Relaxed crystal structures

Pd3SnO5 (Pmmm), relaxed in r2SCAN+rVV10:
{"group": "Pmmm", "cell": {"a": 3.619, "b": 5.19, "c": 6.132}, "sites": [["Pd", "1a", 0, 0, 0], ["Pd", "2t", 0.5, 0.5, 0.2308], ["Sn", "1c", 0, 0, 0.5], ["O", "1d", 0.5, 0, 0.5], ["O", "4u", 0, 0.2669, 0.2364]]}

Pd3SnO5 (P2/m), relaxed in r2SCAN+rVV10:
{"group": "P2/m", "cell": {"a": 6.352, "b": 3.115, "c": 11.28, "beta": 95.61}, "sites": [["Sn", "1a", 0, 0, 0], ["Sn", "1e", 0.5, 0.5, 0], ["Pd", "1g", 0.5, 0, 0.5], ["Pd", "1f", 0, 0.5, 0.5], ["Pd", "2m", 0.7056, 0, 0.2723], ["Pd", "2n", 0.2009, 0.5, 0.2698], ["O", "2m", 1.0011, 0, 0.1994], ["O", "2n", 0.1954, 0.5, 0.0276], ["O", "2m", 0.5619, 0, 0.1109], ["O", "2m", 0.4002, 0, 0.326], ["O", "2m", 0.8036, 0, 0.4473]]}

Pd3SnO5 (P2/m), relaxed in r2SCAN+rVV10:
{"group": "P2/m", "cell": {"a": 6.474, "b": 3.116, "c": 43.77, "beta": 90.83}, "sites": [["Sn", "2m", 0.2487, 0, 0.0366], ["Sn", "2n", 0.7495, 0.5, 0.0406], ["Sn", "2m", 0.7436, 0, 0.1187], ["Sn", "2n", 0.2459, 0.5, 0.1135], ["O", "2n", 0.4427, 0.5, 0.0418], ["O", "2n", 0.0528, 0.5, 0.0343], ["O", "2n", 0.9413, 0.5, 0.1215], ["O", "2n", 0.5541, 0.5, 0.1128], ["O", "2m", 0.7687, 0, 0.0709], ["O", "2m", 0.7286, 0, 0.01], ["O", "2m", 0.2214, 0, 0.0836], ["O", "2m", 0.2734, 0, 0.1428], ["O", "2m", 0.7096, 0, 0.1679], ["O", "2m", 0.0912, 0, 0.1979], ["Pd", "2m", 0.3977, 0, 0.1843], ["Pd", "2n", 0.9003, 0.5, 0.1848], ["Pd", "2n", 0.6569, 0.5, 0.2417], ["Pd", "2m", 0.1556, 0, 0.2425], ["O", "2m", 0.4667, 0, 0.2293], ["O", "2m", 0.8475, 0, 0.2543], ["Pd", "2n", 0.4012, 0.5, 0.2996], ["Pd", "2m", 0.9005, 0, 0.2997], ["O", "2m", 0.2097, 0, 0.2879], ["O", "2m", 0.5926, 0, 0.3114], ["Pd", "2n", 0.1435, 0.5, 0.3569], ["Pd", "2m", 0.6434, 0, 0.3569], ["O", "2m", 0.9518, 0, 0.3451], ["O", "2m", 0.3352, 0, 0.3687], ["Pd", "2n", 0.886, 0.5, 0.4141], ["Pd", "2m", 0.386, 0, 0.4141], ["O", "2m", 0.6943, 0, 0.4023], ["O", "2m", 0.0777, 0, 0.4259], ["Pd", "2n", 0.6287, 0.5, 0.4714], ["Pd", "2m", 0.1287, 0, 0.4714], ["O", "2m", 0.4369, 0, 0.4596], ["O", "2m", 0.8204, 0, 0.4832]]}

Pd3SnO5 (Cmmm), relaxed in r2SCAN+rVV10:
{"group": "Cmmm", "cell": {"a": 6.435, "b": 22.474, "c": 3.135}, "sites": [["Sn", "2a", 0, 0, 0], ["Sn", "2c", 0.5, 0, 0.5], ["O", "4h", 0.1995, 0, 0.5], ["O", "4i", 0, 0.0869, 0], ["O", "4i", 0, 0.435, 0], ["O", "4i", 0, 0.1954, 0], ["O", "4i", 0, 0.3108, 0], ["Pd", "8p", 0.2519, 0.1355, 0], ["Pd", "4j", 0, 0.2532, 0.5]]}

Pd3SnO5 (C2/c), relaxed in r2SCAN+rVV10:
{"group": "C2/c", "cell": {"a": 16.581, "b": 4.389, "c": 6.183, "beta": 96.05}, "sites": [["Sn", "4c", 0.25, 0.25, 0], ["Pd", "4a", 0, 0, 0], ["Pd", "8f", 0.1056, 0.4967, 0.2172], ["O", "4e", 0, 0.2875, 0.25], ["O", "8f", 0.1157, 0.205, 0.9699], ["O", "8f", 0.2166, 0.6306, 0.1715]]}

Pd3SnO5 (C2/c), no spin, relaxed in r2SCAN+rVV10:
{"group": "C2/c", "cell": {"a": 16.581, "b": 4.389, "c": 6.183, "beta": 96.05}, "sites": [["Sn", "4c", 0.25, 0.25, 0], ["Pd", "4a", 0, 0, 0], ["Pd", "8f", 0.1056, 0.4967, 0.2172], ["O", "4e", 0, 0.2875, 0.25], ["O", "8f", 0.1157, 0.205, 0.9699], ["O", "8f", 0.2166, 0.6306, 0.1715]]}

Pd3SnO5 (P1), relaxed in r2SCAN+rVV10:
{"group": "P1", "cell": {"a": 5.424, "b": 3.088, "c": 7.91, "alpha": 84.97, "beta": 71.58, "gamma": 91.53}, "sites": [["Sn", "1a", 0, 0, 0], ["Pd", "1a", 0.3652, 0.3017, 0.1955], ["Pd", "1a", 0.7606, 0.4901, 0.4111], ["Pd", "1a", 0.2334, 0.5951, 0.5888], ["O", "1a", 0.2618, 0.5107, 0.978], ["O", "1a", 0.741, 0.4797, 0.0578], ["O", "1a", -0.0021, 1.0487, 0.2868], ["O", "1a", 1.0428, 0.0527, 0.7347], ["O", "1a", 0.4263, 1.1448, 0.4334]]}

Pd3SnO5 (Cmmm), no spin, relaxed in r2SCAN+rVV10:
{"group": "Cmmm", "cell": {"a": 6.424, "b": 66.841, "c": 3.142}, "sites": [["Sn", "2a", 0, 0, 0], ["Sn", "2c", 0.5, 0, 0.5], ["Sn", "4j", 0, 0.0515, 0.5], ["Sn", "4i", 0, 0.4503, 0], ["O", "4h", 0.1937, 0, 0.5], ["O", "4i", 0, 0.0314, 0], ["O", "4i", 0, 0.4806, 0], ["O", "8q", 0.3032, 0.0496, 0.5], ["O", "4i", 0, 0.4209, 0], ["O", "4i", 0, 0.0731, 0], ["Pd", "8p", 0.2489, 0.0959, 0], ["O", "4i", 0, 0.3844, 0], ["O", "4i", 0, 0.1144, 0], ["Pd", "4j", 0, 0.3652, 0.5], ["Pd", "4j", 0, 0.1339, 0.5], ["O", "4i", 0, 0.3459, 0], ["O", "4i", 0, 0.1536, 0], ["Pd", "8p", 0.2495, 0.1729, 0], ["O", "4i", 0, 0.192, 0], ["O", "4i", 0, 0.3079, 0], ["Pd", "4j", 0, 0.2114, 0.5], ["Pd", "4j", 0, 0.2885, 0.5], ["O", "4i", 0, 0.2308, 0], ["O", "4i", 0, 0.2691, 0], ["Pd", "4e", 0.25, 0.25, 0]]}

Pd3SnO5 (P2/m), relaxed in r2SCAN+rVV10:
{"group": "P2/m", "cell": {"a": 6.44, "b": 3.115, "c": 22.242, "beta": 98.32}, "sites": [["Pd", "2m", 0.0074, 0, 0.2878], ["Pd", "2m", 0.196, 0, 0.1713], ["Pd", "2m", 0.3983, 0, 0.0571], ["Pd", "2n", 0.1022, 0.5, 0.9427], ["Pd", "2n", 0.3039, 0.5, 0.8273], ["Pd", "2n", 0.4961, 0.5, 0.7144], ["Sn", "2m", 0.2826, 0, 0.5837], ["Sn", "2n", 0.2216, 0.5, 0.4296], ["O", "2m", 0.1024, 0, 0.8019], ["O", "2m", 0.0999, 0, 0.0811], ["O", "2m", 0.1638, 0, 0.3712], ["O", "2m", 0.276, 0, 0.4895], ["O", "2m", 0.2895, 0, 0.6809], ["O", "2m", 0.3043, 0, 0.9668], ["O", "2m", 0.301, 0, 0.2601], ["O", "2m", 0.4939, 0, 0.1473], ["O", "2n", 0.0876, 0.5, 0.569], ["O", "2n", 0.4844, 0.5, 0.5905]]}
